Relaxed structures: CuAl with Ni on 2 of 10 Cu sites

The cell and atoms relaxed within their starting symmetry. The learned potential PET-MAD chose the sites of any additives.

The crystal (Al10Cu8Ni2), relaxed in r2SCAN:
{"group": "P-1", "cell": {"a": 6.293, "b": 6.315, "c": 8.087, "alpha": 71.37, "beta": 71.23, "gamma": 64.79}, "sites": [["Al", "1e", 0.5, 0.5, 0], ["Al", "1h", 0.5, 0.5, 0.5], ["Al", "2i", 0.0122, 0.2485, 0.4395], ["Al", "2i", 0.0166, 0.237, 0.9318], ["Al", "2i", 0.4575, 0.8573, 0.6635], ["Al", "2i", 0.4674, 0.8511, 0.1785], ["Cu", "2i", 0.0032, 0.0007, 0.2513], ["Cu", "2i", 0.2258, 0.5585, 0.8056], ["Cu", "2i", 0.2319, 0.5545, 0.3017], ["Cu", "2i", 0.2391, 0.2783, 0.1199], ["Ni", "2i", 0.2432, 0.2803, 0.6195]]}
